Relaxed surfaces of In2HfO5 (Pnma)

Miller indices refer to the conventional cell with roughly a = 7.4 Å, b = 3.7 Å, c = 15.5 Å. A slab's termination, or an adsorbate's site, needn't be the most stable one. Unless it was free, the lattice is the bulk crystal's, which may come from another functional.

A (013) slab (12 Hf, 24 In and 60 O atoms), relaxed in r2SCAN with the first 32 atoms held:
96
Lattice="7.367 0 0 0 18.7971 0 0 0 22.9852" pbc="T T F"
O 0.678 8.458 10.458
O 3.006 17.857 10.458
O 1.947 5.54 10.611
O 1.737 14.939 10.611
O 4.732 8.857 10.742
O 6.318 18.256 10.742
O 0.504 2.758 10.86
O 6.417 5.949 10.901
O 3.18 12.156 10.86
O 4.633 15.347 10.901
Hf 4.511 0.435 11.436
In 2.433 3.533 11.411
Hf 6.539 9.834 11.436
In 1.251 12.932 11.411
In 0.712 0.547 11.515
In 4.396 6.749 11.47
Hf 0.828 6.861 11.55
In 2.971 9.946 11.515
In 6.655 16.148 11.47
Hf 2.856 16.26 11.55
In 6.116 3.763 11.574
In 4.934 13.162 11.574
O 2.734 1.348 12.084
O 4.187 4.539 12.125
O 0.95 10.746 12.084
O 6.863 13.937 12.125
O 2.635 7.837 12.243
O 1.049 17.236 12.243
O 5.63 1.756 12.374
O 5.42 11.155 12.374
O 6.689 8.236 12.527
O 4.361 17.635 12.527
O 3.302 1.097 7.184
O 0.382 10.495 7.184
O 6.335 1.444 7.844
O 4.715 10.843 7.844
O 2.209 7.664 7.896
O 1.475 17.063 7.896
O 0.481 4.789 8.018
O 3.203 14.188 8.018
Hf 4.474 2.329 8.21
O 6.351 7.898 8.186
Hf 6.577 11.728 8.21
O 4.699 17.296 8.186
Hf 0.768 8.991 8.446
Hf 2.915 18.39 8.446
In 2.364 5.624 8.558
In 4.271 8.736 8.603
In 1.32 15.022 8.558
In 6.779 18.134 8.603
In 0.514 2.698 8.694
In 3.169 12.096 8.694
In 6.18 5.808 8.786
In 4.87 15.206 8.786
O 2.766 3.478 8.867
O 0.918 12.877 8.867
O 4.216 6.486 9.239
O 6.834 15.884 9.239
O 1.137 0.625 9.289
O 5.649 3.717 9.33
O 2.547 10.024 9.289
O 5.402 13.116 9.33
O 4.172 1.095 9.602
O 6.879 10.494 9.602
O 0.488 6.201 13.384
O 3.195 15.6 13.384
O 0.533 0.811 13.747
O 1.965 3.579 13.655
O 4.82 6.671 13.696
O 3.151 10.209 13.747
O 1.718 12.978 13.655
O 6.23 16.069 13.696
O 6.449 3.818 14.118
O 4.601 13.216 14.118
In 2.497 1.489 14.199
In 1.187 10.887 14.199
In 4.198 4.599 14.291
In 6.853 13.997 14.291
In 6.047 1.673 14.427
In 3.096 7.959 14.383
In 5.003 11.071 14.427
In 0.588 17.357 14.383
Hf 6.599 7.704 14.54
Hf 4.452 17.102 14.54
Hf 0.79 4.967 14.775
O 1.015 8.797 14.799
Hf 2.893 14.366 14.775
O 2.668 18.196 14.799
O 4.164 2.507 14.967
O 6.886 11.905 14.967
O 2.652 5.852 15.142
O 5.158 9.031 15.089
O 1.032 15.25 15.142
O 5.892 18.429 15.089
O 6.985 6.2 15.801
O 4.065 15.598 15.801

A (013) slab with F added as an adsorbate (1 F, 12 Hf, 24 In and 60 O atoms, net moment 1 μB), relaxed in r2SCAN with the first 54 atoms held:
97
Lattice="7.367 0 0 0 18.7971 0 0 0 22.9852" pbc="T T F"
O 3.302 1.097 5.934
O 0.382 10.495 5.934
O 6.335 1.444 6.594
O 2.209 7.664 6.646
O 4.715 10.843 6.594
O 1.475 17.063 6.646
O 0.481 4.789 6.768
O 3.203 14.188 6.768
O 6.351 7.898 6.936
O 4.699 17.296 6.936
Hf 4.474 2.329 6.96
Hf 6.577 11.728 6.96
Hf 0.768 8.991 7.196
Hf 2.915 18.39 7.196
In 2.364 5.624 7.308
In 1.32 15.022 7.308
In 0.514 2.698 7.444
In 4.271 8.736 7.353
In 3.169 12.096 7.444
In 6.779 18.134 7.353
In 6.18 5.808 7.536
In 4.87 15.206 7.536
O 2.766 3.478 7.617
O 0.918 12.877 7.617
O 1.137 0.625 8.039
O 4.216 6.486 7.989
O 2.547 10.024 8.039
O 6.834 15.884 7.989
O 5.649 3.717 8.08
O 5.402 13.116 8.08
O 4.172 1.095 8.352
O 6.879 10.494 8.352
O 0.678 8.458 9.208
O 3.006 17.857 9.208
O 1.947 5.54 9.361
O 1.737 14.939 9.361
O 4.732 8.857 9.492
O 6.318 18.256 9.492
O 0.504 2.758 9.61
O 3.18 12.156 9.61
O 6.417 5.949 9.651
O 4.633 15.347 9.651
Hf 4.511 0.435 10.186
In 2.433 3.533 10.161
In 4.396 6.749 10.22
Hf 6.539 9.834 10.186
In 1.251 12.932 10.161
In 6.655 16.148 10.22
In 0.712 0.547 10.265
In 6.116 3.763 10.324
Hf 0.828 6.861 10.3
In 2.971 9.946 10.265
In 4.934 13.162 10.324
Hf 2.856 16.26 10.3
O 6.882 13.973 10.742
O 2.747 1.418 10.779
O 4.194 4.514 10.789
O 0.915 10.858 10.774
O 5.601 1.826 11.03
O 2.654 7.773 11.017
O 5.37 11.165 11.03
O 1.009 17.264 10.983
O 6.791 8.344 11.425
O 4.324 17.682 11.398
O 0.443 6.204 12.135
O 3.075 15.627 12.215
O 1.721 12.997 12.35
O 0.493 0.913 12.447
O 1.947 3.599 12.383
O 4.862 6.649 12.424
O 3.099 10.193 12.408
O 4.737 13.362 12.492
O 6.372 16.072 12.596
O 6.427 3.831 12.846
In 2.476 1.547 12.91
In 6.823 13.902 12.924
In 4.196 4.638 12.986
In 1.16 10.839 12.956
In 0.432 17.614 13.049
In 5.977 1.736 13.122
In 3.105 7.959 13.157
In 4.894 11.055 13.166
Hf 4.293 17.094 13.343
Hf 6.594 7.714 13.353
Hf 0.783 4.983 13.521
O 1.036 8.783 13.637
O 6.803 11.817 13.587
Hf 3.133 14.124 13.575
O 2.521 18.222 13.602
O 4.124 2.544 13.697
O 5.055 8.976 13.835
O 5.801 18.491 13.774
O 2.649 5.856 13.862
O 1.135 14.411 14.076
F 3.498 12.22 14.484
O 6.99 6.18 14.584
O 4.098 15.539 14.572

A (013) slab (12 Hf, 24 In and 60 O atoms), relaxed in r2SCAN with the first 54 atoms held:
96
Lattice="7.367 0 0 0 18.7971 0 0 0 22.9852" pbc="T T F"
O 3.302 1.097 5.934
O 0.382 10.495 5.934
O 6.335 1.444 6.594
O 2.209 7.664 6.646
O 4.715 10.843 6.594
O 1.475 17.063 6.646
O 0.481 4.789 6.768
O 3.203 14.188 6.768
O 6.351 7.898 6.936
O 4.699 17.296 6.936
Hf 4.474 2.329 6.96
Hf 6.577 11.728 6.96
Hf 0.768 8.991 7.196
Hf 2.915 18.39 7.196
In 2.364 5.624 7.308
In 1.32 15.022 7.308
In 0.514 2.698 7.444
In 4.271 8.736 7.353
In 3.169 12.096 7.444
In 6.779 18.134 7.353
In 6.18 5.808 7.536
In 4.87 15.206 7.536
O 2.766 3.478 7.617
O 0.918 12.877 7.617
O 1.137 0.625 8.039
O 4.216 6.486 7.989
O 2.547 10.024 8.039
O 6.834 15.884 7.989
O 5.649 3.717 8.08
O 5.402 13.116 8.08
O 4.172 1.095 8.352
O 6.879 10.494 8.352
O 0.678 8.458 9.208
O 3.006 17.857 9.208
O 1.947 5.54 9.361
O 1.737 14.939 9.361
O 4.732 8.857 9.492
O 6.318 18.256 9.492
O 0.504 2.758 9.61
O 3.18 12.156 9.61
O 6.417 5.949 9.651
O 4.633 15.347 9.651
Hf 4.511 0.435 10.186
In 2.433 3.533 10.161
In 4.396 6.749 10.22
Hf 6.539 9.834 10.186
In 1.251 12.932 10.161
In 6.655 16.148 10.22
In 0.712 0.547 10.265
In 6.116 3.763 10.324
Hf 0.828 6.861 10.3
In 2.971 9.946 10.265
In 4.934 13.162 10.324
Hf 2.856 16.26 10.3
O 2.754 1.44 10.753
O 4.195 4.528 10.784
O 0.929 10.838 10.752
O 6.856 13.927 10.784
O 5.634 1.812 11.02
O 2.658 7.792 11.014
O 5.416 11.21 11.019
O 1.025 17.192 11.013
O 6.792 8.353 11.429
O 4.259 17.752 11.428
O 0.461 6.209 12.137
O 3.215 15.61 12.139
O 0.542 0.814 12.438
O 1.999 3.574 12.419
O 4.871 6.656 12.437
O 3.141 10.212 12.437
O 1.683 12.972 12.42
O 6.18 16.055 12.437
O 6.466 3.814 12.812
O 4.583 13.213 12.809
In 2.518 1.462 12.905
In 1.164 10.861 12.905
In 4.197 4.587 12.978
In 6.854 13.986 12.978
In 6.061 1.661 13.104
In 4.989 11.059 13.103
In 3.12 7.945 13.152
In 0.565 17.342 13.152
Hf 6.617 7.705 13.356
Hf 4.433 17.104 13.356
Hf 0.794 4.959 13.506
Hf 2.889 14.357 13.507
O 1.054 8.804 13.621
O 2.629 18.204 13.621
O 4.195 2.479 13.653
O 6.854 11.878 13.652
O 5.111 9.014 13.841
O 5.938 18.413 13.841
O 2.666 5.849 13.851
O 1.016 15.246 13.856
O 7.024 6.176 14.585
O 4.031 15.573 14.583

A (013) slab (12 Hf, 24 In and 60 O atoms), relaxed in HSE06+D4 with the first 54 atoms held:
96
Lattice="7.367 0 0 0 18.7971 0 0 0 22.9852" pbc="T T F"
O 3.302 1.097 5.934
O 0.382 10.495 5.934
O 6.335 1.444 6.594
O 2.209 7.664 6.646
O 4.715 10.843 6.594
O 1.475 17.063 6.646
O 0.481 4.789 6.768
O 3.203 14.188 6.768
O 6.351 7.898 6.936
O 4.699 17.296 6.936
Hf 4.474 2.329 6.96
Hf 6.577 11.728 6.96
Hf 0.768 8.991 7.196
Hf 2.915 18.39 7.196
In 2.364 5.624 7.308
In 1.32 15.022 7.308
In 0.514 2.698 7.444
In 4.271 8.736 7.353
In 3.169 12.096 7.444
In 6.779 18.134 7.353
In 6.18 5.808 7.536
In 4.87 15.206 7.536
O 2.766 3.478 7.617
O 0.918 12.877 7.617
O 1.137 0.625 8.039
O 4.216 6.486 7.989
O 2.547 10.024 8.039
O 6.834 15.884 7.989
O 5.649 3.717 8.08
O 5.402 13.116 8.08
O 4.172 1.095 8.352
O 6.879 10.494 8.352
O 0.678 8.458 9.208
O 3.006 17.857 9.208
O 1.947 5.54 9.361
O 1.737 14.939 9.361
O 4.732 8.857 9.492
O 6.318 18.256 9.492
O 0.504 2.758 9.61
O 3.18 12.156 9.61
O 6.417 5.949 9.651
O 4.633 15.347 9.651
Hf 4.511 0.435 10.186
In 2.433 3.533 10.161
In 4.396 6.749 10.22
Hf 6.539 9.834 10.186
In 1.251 12.932 10.161
In 6.655 16.148 10.22
In 0.712 0.547 10.265
In 6.116 3.763 10.324
Hf 0.828 6.861 10.3
In 2.971 9.946 10.265
In 4.934 13.162 10.324
Hf 2.856 16.26 10.3
O 2.757 1.444 10.744
O 0.926 10.843 10.744
O 4.196 4.521 10.773
O 6.854 13.92 10.773
O 5.633 1.816 11.005
O 2.664 7.788 11.002
O 5.418 11.215 11.005
O 1.02 17.186 11.002
O 6.794 8.347 11.415
O 4.256 17.745 11.415
O 0.452 6.209 12.125
O 3.232 15.607 12.125
O 0.546 0.823 12.412
O 1.996 3.574 12.398
O 4.863 6.652 12.419
O 3.138 10.222 12.412
O 1.688 12.973 12.398
O 6.187 16.051 12.419
O 6.474 3.804 12.794
O 4.576 13.202 12.794
In 2.517 1.461 12.877
In 4.179 4.582 12.945
In 1.167 10.859 12.877
In 6.872 13.981 12.945
In 6.061 1.661 13.069
In 3.114 7.938 13.121
In 4.989 11.059 13.069
In 0.569 17.336 13.121
Hf 6.613 7.701 13.329
Hf 4.437 17.1 13.329
Hf 0.787 4.952 13.485
Hf 2.896 14.35 13.485
O 4.194 2.48 13.603
O 1.059 8.808 13.585
O 6.856 11.878 13.603
O 2.624 18.206 13.585
O 2.665 5.842 13.813
O 5.104 9.017 13.794
O 1.018 15.241 13.813
O 5.947 18.416 13.794
O 7.026 6.175 14.559
O 4.024 15.573 14.559

A (013) slab with F added as an adsorbate (1 F, 12 Hf, 24 In and 60 O atoms, net moment 1 μB), relaxed in HSE06+D4 with the first 54 atoms held:
97
Lattice="7.367 0 0 0 18.7971 0 0 0 22.9852" pbc="T T F"
O 3.302 1.097 5.934
O 0.382 10.495 5.934
O 6.335 1.444 6.594
O 2.209 7.664 6.646
O 4.715 10.843 6.594
O 1.475 17.063 6.646
O 0.481 4.789 6.768
O 3.203 14.188 6.768
O 6.351 7.898 6.936
O 4.699 17.296 6.936
Hf 4.474 2.329 6.96
Hf 6.577 11.728 6.96
Hf 0.768 8.991 7.196
Hf 2.915 18.39 7.196
In 2.364 5.624 7.308
In 1.32 15.022 7.308
In 0.514 2.698 7.444
In 4.271 8.736 7.353
In 3.169 12.096 7.444
In 6.779 18.134 7.353
In 6.18 5.808 7.536
In 4.87 15.206 7.536
O 2.766 3.478 7.617
O 0.918 12.877 7.617
O 1.137 0.625 8.039
O 4.216 6.486 7.989
O 2.547 10.024 8.039
O 6.834 15.884 7.989
O 5.649 3.717 8.08
O 5.402 13.116 8.08
O 4.172 1.095 8.352
O 6.879 10.494 8.352
O 0.678 8.458 9.208
O 3.006 17.857 9.208
O 1.947 5.54 9.361
O 1.737 14.939 9.361
O 4.732 8.857 9.492
O 6.318 18.256 9.492
O 0.504 2.758 9.61
O 3.18 12.156 9.61
O 6.417 5.949 9.651
O 4.633 15.347 9.651
Hf 4.511 0.435 10.186
In 2.433 3.533 10.161
In 4.396 6.749 10.22
Hf 6.539 9.834 10.186
In 1.251 12.932 10.161
In 6.655 16.148 10.22
In 0.712 0.547 10.265
In 6.116 3.763 10.324
Hf 0.828 6.861 10.3
In 2.971 9.946 10.265
In 4.934 13.162 10.324
Hf 2.856 16.26 10.3
O 6.883 13.967 10.727
O 2.748 1.421 10.77
O 4.193 4.506 10.782
O 0.912 10.862 10.764
O 5.597 1.833 11.015
O 2.661 7.768 11.008
O 5.37 11.167 11.021
O 1.004 17.27 10.964
O 6.797 8.341 11.414
O 4.318 17.678 11.388
O 0.436 6.201 12.125
O 3.061 15.636 12.211
O 1.724 13.007 12.339
O 0.487 0.917 12.426
O 1.925 3.589 12.36
O 4.865 6.642 12.401
O 3.095 10.201 12.386
O 4.746 13.38 12.468
O 6.397 16.073 12.572
O 6.427 3.824 12.831
In 2.468 1.552 12.88
In 1.157 10.832 12.923
In 6.827 13.892 12.889
In 4.204 4.641 12.956
In 0.422 17.628 13.012
In 5.968 1.739 13.09
In 3.102 7.955 13.129
In 4.9 11.034 13.136
Hf 6.594 7.703 13.328
Hf 4.277 17.1 13.325
Hf 0.787 4.975 13.501
O 6.801 11.803 13.537
Hf 3.143 14.117 13.545
O 4.115 2.55 13.647
O 1.044 8.781 13.603
O 2.504 18.234 13.574
O 5.794 18.501 13.732
O 2.657 5.846 13.82
O 5.041 8.962 13.792
O 1.131 14.371 14.059
F 3.536 12.222 14.46
O 4.095 15.543 14.543
O 6.996 6.174 14.561
